Relaxed surfaces of Ti4N5 (I4/m)

Miller indices refer to the conventional cell with roughly a = 6.7 Å, c = 4.2 Å. A slab's termination, or an adsorbate's site, needn't be the most stable one. Unless it was free, the lattice is the bulk crystal's, which may come from another functional.

A (001) slab with H added as an adsorbate (HN25Ti20), relaxed in RPBE with the first 27 atoms held:
46
Lattice="6.7235 0 0 0 6.7235 0 0 0 23.052" pbc="T T F"
N 0 0 5.906
N 4.084 1.197 6.139
N 1.197 2.64 6.139
N 5.527 4.084 6.139
N 2.64 5.527 6.139
Ti 1.992 0.696 6.215
Ti 6.027 1.992 6.215
Ti 0.696 4.731 6.215
Ti 4.731 6.027 6.215
N 2.078 0.725 8.158
Ti 4.037 1.431 8.203
N 5.998 2.078 8.158
Ti 1.431 2.687 8.203
N 3.362 3.362 8.226
Ti 5.292 4.037 8.203
N 0.725 4.645 8.158
Ti 2.687 5.292 8.203
N 4.645 5.998 8.158
N 0 0 10.276
Ti 1.94 0.693 10.276
N 4.081 1.243 10.276
Ti 6.031 1.94 10.276
N 1.243 2.643 10.276
N 5.48 4.081 10.276
Ti 0.693 4.784 10.276
N 2.643 5.48 10.276
Ti 4.784 6.031 10.276
Ti 4.037 1.434 12.312
Ti 1.434 2.687 12.311
N 3.362 3.361 12.306
Ti 5.289 4.037 12.311
Ti 2.687 5.289 12.312
N 2.073 0.727 12.416
N 5.997 2.073 12.415
N 0.727 4.65 12.416
N 4.65 5.996 12.415
Ti 2.099 0.752 14.337
Ti 5.971 2.099 14.337
Ti 0.753 4.624 14.337
Ti 4.624 5.97 14.337
N 4.054 1.192 14.448
N 1.193 2.669 14.448
N 5.531 4.053 14.448
N 2.67 5.531 14.448
N 0 0 14.94
H 0 -0.001 15.976

A (001) slab with H added as an adsorbate (HN25Ti20), relaxed in RPBE with the first 27 atoms held:
46
Lattice="6.7235 0 0 0 6.7235 0 0 0 23.052" pbc="T T F"
N 0 0 5.906
N 4.084 1.197 6.139
N 1.197 2.64 6.139
N 5.527 4.084 6.139
N 2.64 5.527 6.139
Ti 1.992 0.696 6.215
Ti 6.027 1.992 6.215
Ti 0.696 4.731 6.215
Ti 4.731 6.027 6.215
N 2.078 0.725 8.158
Ti 4.037 1.431 8.203
N 5.998 2.078 8.158
Ti 1.431 2.687 8.203
N 3.362 3.362 8.226
Ti 5.292 4.037 8.203
N 0.725 4.645 8.158
Ti 2.687 5.292 8.203
N 4.645 5.998 8.158
N 0 0 10.276
Ti 1.94 0.693 10.276
N 4.081 1.243 10.276
Ti 6.031 1.94 10.276
N 1.243 2.643 10.276
N 5.48 4.081 10.276
Ti 0.693 4.784 10.276
N 2.643 5.48 10.276
Ti 4.784 6.031 10.276
Ti 4.036 1.424 12.332
Ti 1.433 2.682 12.32
N 3.359 3.372 12.332
Ti 5.283 4.043 12.313
Ti 2.696 5.28 12.296
N 2.074 0.698 12.43
N 6 2.084 12.392
N 0.724 4.642 12.402
N 4.655 6.015 12.386
Ti 5.995 2.041 14.322
Ti 0.654 4.675 14.324
Ti 4.832 6.096 14.314
Ti 1.953 0.731 14.357
N 4.115 1.208 14.43
N 5.529 4.08 14.447
N 1.223 2.616 14.453
N 2.701 5.469 14.557
N 0.021 6.719 14.63
H 2.972 4.586 15.016
